Relaxed point defects in Bi4TeS5 (C2/m)

Each is one defect in a periodic cell, named by the atoms that it adds and removes. Nearby atoms may have rearranged, and its site needn't be the most stable one. Unless it was free, the lattice is the bulk crystal's, which may come from another functional.

One S vacancy (Bi20S24Te5, charge +2), relaxed in r2SCAN+rVV10:
49
Lattice="-8.8907 -6.1776 0.4047 1.9248 -8.2368 -8.1634 6.9659 -6.1776 7.7588" pbc="T T T"
S -1.239 -10.324 -7.03
Bi 1.741 -10.27 -5.708
S 4.279 -10.301 -5.39
Bi -7.111 -12.383 -5.328
S -4.56 -12.314 -5.048
S 0.711 -12.295 -4.153
S 1.416 -8.114 -3.909
S -7.859 -10.276 -3.629
S -2.495 -10.217 -2.75
S -2.359 -6.225 -2.706
Bi 0.022 -10.327 -2.408
Bi 0.187 -6.153 -2.295
Bi 0.99 -14.435 -2.223
Bi 6.023 -14.56 -1.348
S 3.25 -14.357 -1.151
Bi 5.65 -10.421 -1.229
S 2.993 -10.304 -1.076
S 3.037 -6.141 -1.043
Bi -3.07 -8.187 -0.866
Bi -3.196 -12.234 -0.754
Bi -3.091 -4.102 -0.785
S -5.776 -8.197 -0.722
Te -0.057 -16.451 -0.167
Te -0.027 -12.354 -0.12
Te 0.019 -20.534 -0.007
Te -0.029 -8.27 0.033
Te -0.015 -4.059 0.039
S 5.75 -12.181 0.653
Bi 3.042 -8.192 0.815
Bi 3.012 -16.558 0.857
Bi 3.022 -12.28 0.901
S -3.16 -14.429 0.997
S -3.12 -10.446 1.098
S -3.13 -6.174 1.131
Bi -5.806 -6.185 1.162
Bi -5.908 -10.305 1.338
Bi -0.352 -14.502 2.242
Bi -0.335 -6.22 2.268
Bi -0.04 -10.371 2.42
S 2.196 -14.439 2.652
S 2.233 -6.145 2.717
S 2.477 -10.368 2.779
S -1.347 -12.417 3.871
S -0.595 -8.299 4.136
S 4.541 -4.219 4.998
S 4.737 -8.248 5.071
Bi -1.813 -10.348 5.728
Bi -1.501 -14.371 5.817
S 1.166 -10.332 7.025

One S vacancy (Bi20S24Te5, charge -2), loosely relaxed in r2SCAN+rVV10:
49
Lattice="-8.8907 -6.1776 0.4047 1.9248 -8.2368 -8.1634 6.9659 -6.1776 7.7588" pbc="T T T"
S -1.257 -10.269 -7.08
Bi 1.746 -10.176 -5.919
Bi -7.128 -12.429 -5.485
S -4.574 -12.365 -5.231
S 0.646 -12.31 -4.132
S 1.157 -8.234 -4
S -7.818 -10.374 -3.673
S -2.338 -14.311 -2.606
S -2.342 -6.233 -2.64
S -2.351 -10.234 -2.534
Bi 0.268 -14.22 -2.258
Bi 0.198 -10.289 -2.258
Bi 0.285 -6.289 -2.195
Bi 5.859 -14.365 -1.272
Bi 5.864 -10.307 -1.276
S 3.044 -14.245 -1.125
S 3.08 -10.294 -1.054
S 3.118 -6.248 -1.088
S -5.788 -8.2 -0.918
Bi -3.106 -4.152 -0.878
Bi -3.046 -12.342 -0.701
Bi -3.156 -8.077 -0.671
Te -0.018 -16.577 -0.122
Te -0.054 -4.144 0.034
Te -0.037 -12.237 0.161
Te -0.051 -8.133 0.172
Bi 3.018 -16.465 0.714
S 5.791 -12.403 0.666
Bi 3.042 -12.364 0.863
Bi 3.05 -8.333 0.869
Bi -5.603 -6.227 0.939
S -3.101 -14.522 1.136
Bi -5.833 -10.284 1.213
S -3.175 -10.221 1.26
Bi -0.269 -14.631 2.25
Bi 0.106 -6.001 2.536
S 2.332 -14.562 2.621
Bi -0.352 -10.097 2.643
S 2.256 -10.284 2.807
S 2.657 -6.052 2.754
S -6.502 -8.182 2.971
S -1.505 -12.702 3.942
S -0.556 -7.891 4.219
S 4.496 -8.446 5.077
Bi 7.102 -8.413 5.332
S -4.235 -10.276 5.392
Bi -1.616 -10.515 5.469
S 1.196 -10.376 6.82
Te 6.954 -6.223 7.652

One Te vacancy (Bi20S25Te4, charge -2), relaxed in r2SCAN+rVV10:
49
Lattice="-8.8907 -6.1776 0.4047 1.9248 -8.2368 -8.1634 6.9659 -6.1776 7.7588" pbc="T T T"
S -1.151 -10.425 -6.945
Bi 1.954 -9.79 -5.858
Bi -7.001 -12.783 -5.366
S -4.417 -12.53 -5.161
S 0.743 -12.43 -4.033
S 1.699 -8.294 -3.684
S 6.304 -12.459 -3.024
S -2.264 -10.352 -2.679
S -2.242 -6.136 -2.713
S -2.305 -14.459 -2.594
Bi 0.271 -14.454 -2.323
Bi 0.29 -10.406 -2.286
Bi 0.298 -5.859 -2.333
Bi 6.009 -14.424 -1.16
S 3.294 -14.346 -1.052
Bi 5.903 -10.33 -1.08
S 3.186 -6.179 -1.141
S 3.157 -10.387 -1.008
S -5.773 -8.335 -0.985
Bi -3.103 -8.253 -0.88
Bi -2.98 -12.376 -0.75
Bi -3.115 -4.104 -0.818
Te 0.077 -16.684 0.009
Te -0.019 -8.212 0.047
Te -0.041 -3.907 -0.026
Te 0.075 -12.361 0.104
Bi 3.161 -16.508 0.77
Bi 3.178 -12.385 0.917
S 5.854 -12.363 0.874
Bi 3.028 -8.227 0.856
Bi -5.982 -6.147 1.028
Bi -5.85 -10.242 1.073
S -3.123 -10.217 1.108
S -3.335 -6.204 1.065
S -3.116 -14.437 1.174
Bi -0.163 -14.69 2.269
Bi -0.224 -6.07 2.35
Bi -0.224 -10.149 2.371
S 2.336 -6.085 2.638
S 2.356 -14.582 2.766
S 2.331 -10.222 2.751
S -6.314 -8.076 2.958
S 7.395 -10.253 3.509
S -1.787 -12.352 3.676
S -0.771 -8.055 4.063
S 4.37 -8.118 5.058
Bi 6.934 -7.917 5.237
Bi -1.98 -10.839 5.827
S 1.191 -10.154 6.865

One Te vacancy (Bi20S25Te4, charge -1, atomic moments summing to 0.7 μB), loosely relaxed in r2SCAN+rVV10:
49
Lattice="-8.8907 -6.1776 0.4047 1.9248 -8.2368 -8.1634 6.9659 -6.1776 7.7588" pbc="T T T"
S -1.174 -10.427 -6.915
Bi 1.849 -9.805 -5.855
Bi -7.069 -12.742 -5.409
S -4.492 -16.261 -5.226
S -4.478 -12.543 -5.227
S 0.829 -12.432 -4.048
S 1.557 -8.21 -3.68
S -2.28 -10.339 -2.696
S -2.221 -6.15 -2.687
S -2.293 -14.453 -2.637
Bi 0.252 -14.477 -2.379
Bi 0.275 -10.369 -2.333
Bi 0.303 -5.895 -2.303
S 3.402 -14.356 -1.09
Bi 5.894 -10.308 -1.111
S 3.17 -6.169 -1.087
Bi 6.032 -14.406 -1.048
S 3.145 -10.342 -1.025
S -5.76 -8.437 -0.95
Bi -3.087 -8.276 -0.858
Bi -2.999 -12.365 -0.754
Bi -3.078 -4.1 -0.799
Te 0.062 -16.691 -0.016
Te 0.08 -12.386 0.033
Te 0.015 -8.231 0.04
Te -0.01 -3.944 0.072
Bi 3.13 -16.514 0.767
Bi 3.169 -12.352 0.911
S 5.84 -12.283 0.903
Bi 3.066 -8.237 0.853
Bi -6.032 -6.159 0.953
S -3.087 -14.428 1.147
Bi -5.832 -10.263 1.141
S -3.084 -10.261 1.113
S -3.42 -6.22 1.075
Bi -0.174 -14.616 2.225
Bi -0.185 -10.222 2.315
Bi -0.221 -6.114 2.371
S 2.333 -14.525 2.733
S 2.364 -10.257 2.75
S 2.299 -6.139 2.702
S 7.376 -10.123 3.607
S -1.695 -12.412 3.691
S -0.982 -8.225 4.05
S 4.455 -8.109 5.145
S 4.473 -4.221 5.159
Bi 7.032 -8.001 5.258
Bi -1.866 -10.653 5.742
S 1.232 -10.12 6.842

One Bi vacancy (Bi19S25Te5, charge -3), loosely relaxed in r2SCAN+rVV10:
49
Lattice="-8.8907 -6.1776 0.4047 1.9248 -8.2368 -8.1634 6.9659 -6.1776 7.7588" pbc="T T T"
S -1.178 -10.298 -7.079
Bi 1.682 -10.348 -5.782
Bi -7.259 -12.263 -5.645
S 4.274 -10.293 -5.502
S -4.684 -12.312 -5.173
S 0.953 -8.272 -4.112
S 1.13 -12.221 -4.011
S -2.257 -6.217 -2.664
S -2.84 -14.373 -2.596
S -2.361 -10.333 -2.643
Bi 0.306 -6.193 -2.388
Bi 0.216 -10.318 -2.332
Bi 5.789 -10.123 -1.323
S 3.139 -14.408 -1.217
Bi 5.782 -14.376 -1.192
S 3.086 -10.245 -1.116
S 3.137 -6.179 -1.09
Bi -3.047 -12.5 -0.85
Bi -3.013 -4.149 -0.819
S -5.754 -8.272 -0.723
Bi -3.042 -8.312 -0.693
Te 0.025 -16.372 -0.13
Te 0.045 -12.45 -0.052
Te 0.008 -4.14 0.005
Te 0.004 -8.216 0.095
Bi 3.04 -16.469 0.699
S 5.763 -12.507 0.753
Bi 3.053 -12.378 0.752
Bi 3.043 -8.228 0.872
S -3.126 -14.43 1.21
Bi -5.858 -6.163 1.219
S -3.132 -6.173 1.178
Bi -5.814 -10.276 1.258
S -3.122 -10.173 1.299
Bi -0.235 -14.317 2.295
Bi -0.135 -10.333 2.348
Bi -0.33 -6.285 2.641
S 2.322 -14.399 2.65
S 2.448 -10.37 2.665
S 2.276 -6.173 2.74
S 7.763 -10.373 3.569
S -0.996 -12.364 4.071
S -0.319 -8.351 4.251
S 4.651 -8.321 5.033
S -4.329 -10.176 5.423
Bi 7.168 -8.315 5.425
Bi -1.791 -10.183 5.784
S 1.228 -10.3 6.99
Te -1.888 -12.332 8.047

One Bi vacancy (Bi19S25Te5, charge -2, atomic moments summing to 0.6 μB), loosely relaxed in r2SCAN+rVV10:
49
Lattice="-8.8907 -6.1776 0.4047 1.9248 -8.2368 -8.1634 6.9659 -6.1776 7.7588" pbc="T T T"
S -1.196 -10.275 -7.089
Bi 1.682 -10.321 -5.78
Bi -7.264 -12.258 -5.639
S -4.698 -12.259 -5.183
S -4.618 -16.425 -5.055
S 0.979 -8.253 -4.075
S 1.1 -12.184 -4.013
S -2.922 -14.37 -2.635
S -2.364 -10.337 -2.649
S -2.267 -6.224 -2.646
Bi 0.291 -6.171 -2.38
Bi 0.21 -10.309 -2.325
Bi 5.764 -10.134 -1.359
S 3.147 -14.379 -1.256
Bi 5.786 -14.377 -1.226
S 3.063 -10.223 -1.087
S 3.149 -6.142 -1.056
Bi -3.053 -12.496 -0.862
Bi -3.017 -4.159 -0.813
S -5.756 -8.277 -0.691
Bi -3.037 -8.318 -0.691
Te -0.018 -16.365 -0.136
Te 0.072 -12.525 -0.092
Te 0.003 -4.142 0.045
Te 0.007 -8.213 0.132
Bi 3.037 -16.451 0.667
S 5.78 -12.509 0.724
Bi 3.091 -12.375 0.76
Bi 3.066 -8.215 0.888
S -3.113 -14.443 1.172
S -3.135 -6.185 1.177
Bi -5.853 -6.15 1.223
Bi -5.796 -10.258 1.3
S -3.107 -10.207 1.286
Bi -0.219 -14.338 2.313
Bi -0.061 -10.359 2.36
S 2.339 -14.416 2.643
Bi -0.311 -6.296 2.643
S 2.505 -10.389 2.683
S 2.271 -6.156 2.778
S 7.611 -10.386 3.521
S -1.035 -12.372 4.057
S -0.228 -8.414 4.24
S 4.654 -8.319 5.039
S -4.32 -10.2 5.394
Bi 7.174 -8.329 5.43
Bi -1.784 -10.217 5.779
S 1.215 -10.305 6.977
Te -1.892 -12.323 8.049

One interstitial S atom (Bi20S26Te5, charge -2), relaxed in r2SCAN+rVV10:
51
Lattice="-8.8907 -6.1776 0.4047 1.9248 -8.2368 -8.1634 6.9659 -6.1776 7.7588" pbc="T T T"
Te 1.828 -8.296 -8.148
S -1.185 -10.177 -7.057
Bi -7.312 -12.372 -5.527
Bi 2.017 -10.592 -5.38
S -4.76 -12.396 -5.081
S -0.739 -12.147 -4.457
S 1.11 -8.258 -3.992
S 2.627 -12.468 -3.678
Bi -0.14 -14.028 -2.758
S -2.696 -14.443 -2.649
Bi -0.305 -10.284 -2.622
S -2.834 -10.05 -2.649
S -2.323 -6.162 -2.627
Bi 0.252 -6.148 -2.303
S 3.138 -10.331 -1.282
Bi 5.756 -14.415 -1.247
Bi 5.82 -10.332 -1.23
S 3.069 -6.117 -1.207
S 3.03 -14.485 -1.135
Bi -3.169 -12.362 -0.787
S -5.781 -8.22 -0.774
Bi -3.087 -8.113 -0.708
Bi -3.058 -4.072 -0.682
Te -0.053 -12.316 -0.175
Te 0.017 -16.39 -0.055
Te -0.038 -8.201 0.005
Te -0.02 -4.091 0.102
S 5.679 -12.47 0.734
Bi 2.984 -12.347 0.656
Bi 3.01 -8.297 0.685
Bi 3.044 -16.427 0.808
S -3.18 -14.348 1.128
S -3.131 -10.288 1.179
Bi -5.786 -10.219 1.151
Bi -5.887 -6.085 1.201
S -3.216 -6.069 1.274
Bi -0.297 -14.338 2.288
Bi -0.281 -10.171 2.327
S 2.3 -10.248 2.604
S 2.761 -6.322 2.613
Bi 0.237 -6.074 2.629
S 2.234 -14.294 2.655
S -6.243 -8.151 3.032
S 7.748 -10.268 3.553
S -1.059 -12.357 4.084
S -0.895 -8.192 4.053
S 4.631 -8.296 5.072
Bi 7.169 -8.255 5.395
S -4.22 -10.201 5.463
Bi -1.672 -10.289 5.926
S 1.2 -10.14 7.001

One interstitial S atom (Bi20S26Te5, charge -1, atomic moments summing to 0.7 μB), loosely relaxed in r2SCAN+rVV10:
51
Lattice="-8.8907 -6.1776 0.4047 1.9248 -8.2368 -8.1634 6.9659 -6.1776 7.7588" pbc="T T T"
Te 1.862 -8.259 -8.143
S -1.233 -10.225 -6.994
Bi 2.05 -10.292 -5.587
Bi -7.277 -12.41 -5.487
S -4.304 -16.303 -5.123
S -4.713 -12.337 -5.121
S -0.447 -12.299 -4.278
S 2.391 -12.311 -3.868
S 1.278 -8.153 -3.904
S -2.689 -14.505 -2.666
S -2.649 -10.106 -2.656
Bi -0.151 -14.337 -2.576
S -2.325 -6.156 -2.629
Bi -0.124 -10.297 -2.501
Bi 0.248 -6.06 -2.334
S 3.068 -14.417 -1.183
Bi 5.799 -14.412 -1.201
Bi 5.798 -10.353 -1.194
S 3.109 -10.336 -1.215
S 3.055 -6.077 -1.154
Bi -3.178 -12.349 -0.782
S -5.782 -8.238 -0.76
Bi -3.074 -8.127 -0.749
Bi -3.06 -4.058 -0.7
Te -0.02 -16.448 -0.061
Te -0.064 -12.33 -0.109
Te -0.036 -8.197 0.022
Te -0.008 -4.107 0.167
Bi 3 -12.357 0.693
Bi 3.018 -8.286 0.745
Bi 3.022 -16.42 0.761
S 5.683 -12.443 0.773
S -3.17 -14.362 1.124
S -3.117 -10.333 1.135
Bi -5.871 -6.064 1.146
Bi -5.771 -10.237 1.161
S -3.202 -6.078 1.218
Bi -0.298 -10.233 2.243
Bi -0.238 -14.37 2.321
Bi 0.127 -6.061 2.531
S 2.27 -10.237 2.62
S 2.648 -6.283 2.64
S 2.288 -14.374 2.669
S 7.466 -10.281 3.49
S -1.331 -8.258 3.925
S -0.827 -12.41 4.151
S 4.599 -8.224 5.074
Bi 7.136 -8.223 5.366
S -4.264 -10.26 5.489
Bi -1.693 -10.213 5.823
S 1.218 -10.148 6.94

One interstitial Te atom (Bi20S25Te6, charge -2), relaxed in r2SCAN+rVV10:
51
Lattice="-8.8907 -6.1776 0.4047 1.9248 -8.2368 -8.1634 6.9659 -6.1776 7.7588" pbc="T T T"
S -1.208 -10.44 -7.12
Bi 1.59 -6.361 -6.027
Bi 1.669 -10.401 -5.872
S -4.638 -12.529 -5.249
Te -4.766 -9.584 -4.346
S 0.79 -8.281 -4.227
S 1.487 -12.345 -3.932
S 6.406 -12.322 -3.065
S -2.366 -6.366 -2.686
S -2.333 -14.42 -2.63
S -2.123 -10.401 -2.612
Bi 0.214 -6.285 -2.516
Bi 0.257 -14.473 -2.302
Bi 0.431 -10.389 -2.165
Bi 5.818 -14.456 -1.291
Bi 5.923 -10.32 -1.185
S 3.198 -6.163 -1.223
S 3.2 -10.283 -1.053
S 3.078 -14.375 -1.033
S -5.729 -8.334 -0.863
Bi -3.028 -4.174 -0.94
Bi -2.993 -8.297 -0.787
Bi -2.99 -12.393 -0.724
Te 0.007 -16.367 0.039
Te 0.059 -8.18 -0.019
Te 0.021 -4.2 -0.024
Te 0.072 -12.354 0.107
Bi 3.066 -16.702 0.585
S 5.832 -12.463 0.68
Bi 3.056 -12.201 0.947
Bi 3.111 -8.185 0.862
Bi -5.844 -6.291 1.006
Bi -5.808 -10.33 1.137
S -3.116 -6.206 1.077
S -3.108 -10.332 1.197
S -3.073 -14.405 1.252
Bi -0.332 -10.201 2.331
Bi -0.149 -6.079 2.336
S 2.317 -2.061 2.572
Bi -0.362 -14.316 2.675
S 2.357 -10.139 2.705
S 2.422 -6.145 2.687
S 1.988 -13.282 3.415
S 6.965 -10.676 3.362
S -1.476 -11.996 3.892
S -1.302 -8.224 4.023
S 4.653 -8.259 4.935
Bi 7.238 -8.614 5.009
Bi -1.789 -10.241 5.783
S 1.218 -10.466 6.742
Te 6.947 -6.325 7.638

One interstitial Bi atom (Bi21S25Te5, charge +5), relaxed in r2SCAN+rVV10:
51
Lattice="-8.8907 -6.1776 0.4047 1.9248 -8.2368 -8.1634 6.9659 -6.1776 7.7588" pbc="T T T"
S -1.201 -10.415 -6.813
S -4.415 -12.358 -6.222
Bi 1.742 -10.217 -5.847
Bi -1.814 -12.405 -5.036
S 0.862 -8.084 -4.151
S 0.906 -12.354 -4.122
S -2.226 -14.36 -2.828
S -2.248 -10.295 -2.789
S -2.405 -6.179 -2.599
Bi 0.33 -14.505 -2.362
Bi 0.415 -10.281 -2.296
Bi 0.186 -6.214 -2.28
Bi 5.905 -14.362 -1.442
S 3.216 -14.08 -1.329
Bi 5.84 -10.193 -1.273
S 3.126 -10.196 -1.176
S 3.077 -6.267 -1.163
S -5.738 -8.632 -0.952
Bi -3.023 -8.445 -1.03
Bi -3.078 -12.403 -0.807
Bi -3.06 -4.179 -0.708
Te 0.012 -12.346 -0.132
Te 0.019 -16.379 -0.03
Te -0.019 -8.243 0.007
Te 0.012 -0.023 0.024
Te -0.066 -4.128 0.081
Bi 3.059 -15.819 0.691
S 5.754 -12.187 0.691
Bi 3.049 -8.225 0.815
Bi 2.903 -12.076 0.897
Bi -5.855 -6.816 1.013
S -3.084 -14.422 1.067
S -3.117 -10.424 1.075
Bi -5.803 -10.524 1.174
S -3.134 -6.09 1.337
Bi 8.071 -12.278 1.83
Bi -0.264 -14.354 2.446
Bi -0.38 -10.431 2.387
Bi -0.077 -6.265 2.364
S 2.336 -14.205 2.712
S 2.203 -10.231 2.743
S 2.394 -2.184 2.682
S 2.42 -6.249 2.77
S -1.508 -8.381 3.852
S -0.899 -16.395 4.076
S -0.479 -12.352 4.37
S 4.645 -4.221 5.011
S 4.493 -8.25 5.084
Bi 7.05 -8.242 5.416
Bi -1.689 -10.216 5.81
S 1.014 -10.282 7.643

One interstitial Bi atom (Bi21S25Te5, charge +3), loosely relaxed in r2SCAN+rVV10:
51
Lattice="-8.8907 -6.1776 0.4047 1.9248 -8.2368 -8.1634 6.9659 -6.1776 7.7588" pbc="T T T"
S -1.196 -10.28 -7.132
Bi 1.318 -6.206 -5.951
Bi 1.835 -10.304 -5.829
S -4.905 -12.256 -5.022
S 0.596 -12.363 -4.274
S 1.573 -8.407 -3.978
Bi -5.119 -10.358 -3.21
S -2.339 -14.389 -2.738
S -2.435 -6.259 -2.738
S -2.439 -10.311 -2.643
Bi 0.207 -14.332 -2.366
Bi 0.473 -10.319 -2.415
Bi 0.089 -6.223 -2.353
Bi 5.876 -10.303 -1.405
S 3.175 -6.016 -1.423
Bi 5.78 -14.452 -1.29
S 3.026 -10.476 -1.237
S 3.071 -14.403 -1.131
Bi -3.111 -4.127 -0.862
S -5.766 -8.142 -0.815
Bi -3.033 -12.387 -0.729
Bi -3.01 -8.222 -0.747
Te -0.018 -4.112 -0.215
Te 0.004 -8.227 -0.101
Te -0.087 -16.458 0.026
Te 0.002 -12.314 0.008
S 5.719 -12.367 0.614
Bi 3.045 -16.466 0.677
Bi 3.022 -12.324 0.751
Bi 2.991 -8.264 0.817
S -3.216 -14.504 1.123
Bi -5.815 -10.313 1.13
Bi -5.771 -6.263 1.115
S -3.11 -6.144 1.126
S -3.125 -10.326 1.204
Bi -0.499 -14.276 2.269
Bi -0.222 -6.271 2.339
Bi -0.251 -10.247 2.425
S 2.386 -10.171 2.594
S 2.377 -6.191 2.561
S 2.101 -14.507 2.686
S -6.438 -8.327 3.026
S 7.818 -10.291 3.554
S -0.501 -12.2 4.186
S -0.435 -8.125 4.238
S 4.456 -8.254 4.951
S -4.253 -10.271 5.356
Bi 6.943 -8.242 5.368
Bi -1.737 -10.269 5.817
S 1.146 -10.298 7.042
Te -1.939 -12.369 8.078

S in place of one Bi atom (Bi19S26Te5, charge +1), relaxed in r2SCAN+rVV10:
50
Lattice="-8.8907 -6.1776 0.4047 1.9248 -8.2368 -8.1634 6.9659 -6.1776 7.7588" pbc="T T T"
S -1.224 -10.271 -6.957
Bi 1.832 -10.247 -5.665
Bi -7.09 -12.283 -5.253
S -4.498 -16.353 -4.981
S -4.565 -12.32 -5.034
S 1.373 -12.216 -3.986
S 1.251 -8.021 -3.959
S -7.604 -10.155 -3.498
S -1.903 -14.49 -2.949
S -2.494 -10.225 -2.785
S -2.439 -6.21 -2.645
Bi 0.027 -10.327 -2.415
Bi 0.12 -6.195 -2.214
S -0.172 -14.5 -2.07
Bi 5.849 -14.465 -1.282
S 3.145 -14.43 -1.265
Bi 5.661 -10.381 -1.324
S 3.001 -10.279 -1.206
S 2.993 -6.034 -1.081
Bi -3.257 -12.323 -0.928
Bi -3.082 -8.196 -0.83
Bi -3.085 -4.102 -0.7
S -5.786 -8.276 -0.617
Te -0.097 -16.361 -0.257
Te -0.086 -12.519 -0.35
Te -0.035 -8.256 -0.05
Te -0.009 -20.457 0.05
Te 0.015 -4.11 0.189
S 5.736 -12.153 0.62
Bi 3.083 -16.405 0.682
Bi 3.018 -12.354 0.652
Bi 2.987 -8.252 0.797
S -3.167 -14.44 0.925
S -3.055 -10.586 0.994
S -3.114 -6.199 1.184
Bi -5.845 -6.148 1.233
Bi -5.822 -10.322 1.325
Bi -0.208 -10.547 2.349
Bi -0.242 -14.42 2.502
S 2.314 -14.395 2.586
S 2.352 -10.289 2.623
Bi -0.289 -6.182 2.614
S 2.284 -6.275 2.744
S -1.375 -8.622 3.62
S -0.354 -12.405 4.309
S 4.602 -4.251 4.973
S 4.675 -8.252 5.133
Bi -1.74 -10.277 5.749
Bi 7.229 -8.222 5.657
S 1.236 -10.26 6.975

S in place of one Bi atom (Bi19S26Te5, charge +2, atomic moments summing to 0.6 μB), relaxed in r2SCAN+rVV10:
50
Lattice="-8.8907 -6.1776 0.4047 1.9248 -8.2368 -8.1634 6.9659 -6.1776 7.7588" pbc="T T T"
S -1.244 -10.282 -6.945
Bi 1.833 -10.22 -5.657
Bi -7.095 -12.267 -5.23
S -4.486 -16.325 -4.979
S -4.552 -12.306 -5.029
S 1.414 -12.185 -3.984
S 1.299 -8.007 -3.938
S -7.524 -10.154 -3.465
S -1.9 -14.478 -2.973
S -2.516 -10.217 -2.782
S -2.466 -6.21 -2.644
Bi 0.011 -10.325 -2.413
Bi 0.102 -6.187 -2.204
S -0.172 -14.495 -2.092
Bi 5.858 -14.475 -1.29
Bi 5.655 -10.382 -1.349
S 3.146 -14.488 -1.232
S 2.99 -10.277 -1.192
S 2.988 -6.046 -1.068
Bi -3.259 -12.33 -0.937
Bi -3.085 -8.208 -0.828
Bi -3.087 -4.113 -0.718
S -5.792 -8.274 -0.592
Te -0.081 -12.525 -0.363
Te -0.105 -16.36 -0.289
Te -0.043 -8.243 -0.055
Te -0.016 -20.428 0.029
Te 0.005 -4.102 0.186
S 5.738 -12.148 0.601
Bi 3.087 -16.43 0.701
Bi 3.023 -12.337 0.663
Bi 2.992 -8.255 0.808
S -3.169 -14.456 0.906
S -3.058 -10.601 0.996
S -3.14 -6.168 1.18
Bi -5.814 -10.338 1.33
Bi -5.857 -6.156 1.251
Bi -0.204 -10.549 2.335
Bi -0.265 -14.435 2.514
S 2.319 -14.445 2.573
S 2.37 -10.299 2.623
Bi -0.298 -6.171 2.623
S 2.274 -6.292 2.757
S -1.38 -8.626 3.596
S -0.296 -12.404 4.295
S 4.579 -4.281 4.961
S 4.677 -8.245 5.127
Bi -1.758 -10.275 5.721
Bi 7.23 -8.214 5.672
S 1.221 -10.225 6.982

Te in place of one Bi atom (Bi19S25Te6, charge +1), loosely relaxed in r2SCAN+rVV10:
50
Lattice="-8.8907 -6.1776 0.4047 1.9248 -8.2368 -8.1634 6.9659 -6.1776 7.7588" pbc="T T T"
Te 1.92 -8.25 -7.938
S -1.212 -10.317 -6.933
Bi 1.915 -10.181 -5.625
Bi -7.155 -12.28 -5.321
S -4.48 -16.442 -4.955
S -4.615 -12.281 -5.024
S 0.538 -12.628 -4.203
S 1.419 -8.097 -3.912
S -2.14 -14.529 -2.882
S -2.475 -10.223 -2.835
S -2.369 -6.144 -2.683
Bi 0.022 -10.295 -2.523
Te 0.131 -14.341 -2.405
Bi 0.175 -6.143 -2.251
Bi 5.814 -14.475 -1.152
S 3.141 -14.429 -1.207
Bi 5.806 -10.404 -1.225
S 3.092 -10.335 -1.245
S 3.033 -6.057 -1.15
Bi -3.178 -12.33 -0.89
Bi -3.139 -8.184 -0.911
S -5.849 -8.211 -0.667
Bi -3.084 -4.107 -0.727
Te -0.069 -12.335 -0.275
Te -0.059 -8.306 -0.164
Te -0.04 -16.42 -0.041
Te -0.013 -4.081 0.065
Bi 3.032 -12.36 0.672
S 5.722 -12.284 0.736
Bi 3.015 -8.27 0.685
Bi 3.036 -16.451 0.817
S -3.158 -14.377 0.986
S -3.084 -10.434 0.995
S -3.093 -6.275 1.11
Bi -5.815 -10.332 1.217
Bi -5.79 -6.16 1.24
Bi -0.27 -6.33 2.322
Bi -0.219 -14.327 2.436
Bi -0.188 -10.409 2.47
S 2.362 -10.288 2.595
S 2.273 -6.255 2.637
S 2.324 -14.409 2.657
S 7.752 -10.099 3.641
S -0.696 -8.394 4.163
S -0.305 -12.332 4.327
S 4.559 -8.248 5.14
S -4.195 -10.393 5.494
Bi 7.124 -8.236 5.485
Bi -1.667 -10.266 5.946
S 1.188 -10.33 7.086

Bi in place of one S atom (Bi21S24Te5, charge -1), loosely relaxed in r2SCAN+rVV10:
50
Lattice="-8.8907 -6.1776 0.4047 1.9248 -8.2368 -8.1634 6.9659 -6.1776 7.7588" pbc="T T T"
S -1.227 -10.269 -6.984
Bi 1.787 -10.39 -5.762
Bi -7.08 -12.314 -5.322
S -4.53 -16.438 -5.075
S -4.502 -12.425 -5.056
Bi -0.335 -8.22 -4.668
S 1.486 -12.246 -3.867
S -7.444 -10.366 -3.481
S -2.355 -14.36 -2.677
S -2.337 -10.383 -2.65
S -2.345 -6.083 -2.655
Bi 0.28 -10.198 -2.408
Bi 0.283 -6.194 -2.383
Bi 0.205 -14.43 -2.284
Bi 5.822 -14.433 -1.235
Bi 5.787 -10.259 -1.229
S 3.105 -14.419 -1.139
S 3.097 -10.22 -1.144
S 3.126 -6.212 -1.136
Bi -3.039 -12.359 -0.811
Bi -3.06 -8.252 -0.787
S -5.766 -8.245 -0.75
Bi -3.008 -4.167 -0.812
Te -0.031 -16.457 -0.089
Te 0.01 -4.121 0.045
Te -0.02 -12.395 0.075
Te -0.003 -8.231 0.073
S 5.769 -12.337 0.701
Bi 3.057 -16.504 0.762
Bi 3.034 -12.371 0.791
Bi 3.077 -8.242 0.809
S -3.107 -10.252 1.142
S -3.119 -14.544 1.165
Bi -5.823 -10.276 1.22
Bi -5.818 -6.168 1.18
S -3.123 -6.243 1.177
Bi -0.255 -14.429 2.29
Bi -0.184 -10.236 2.374
Bi -0.175 -6.132 2.419
S 2.331 -14.383 2.649
S 2.358 -10.327 2.69
S 2.376 -6.155 2.706
S -1.361 -12.439 3.929
S -0.71 -8.2 4.181
S 4.589 -4.16 5.048
S 4.655 -8.296 5.108
Bi 7.236 -8.222 5.435
Bi -1.763 -10.385 5.785
S 1.229 -10.282 6.975
Te -1.946 -12.336 8.1
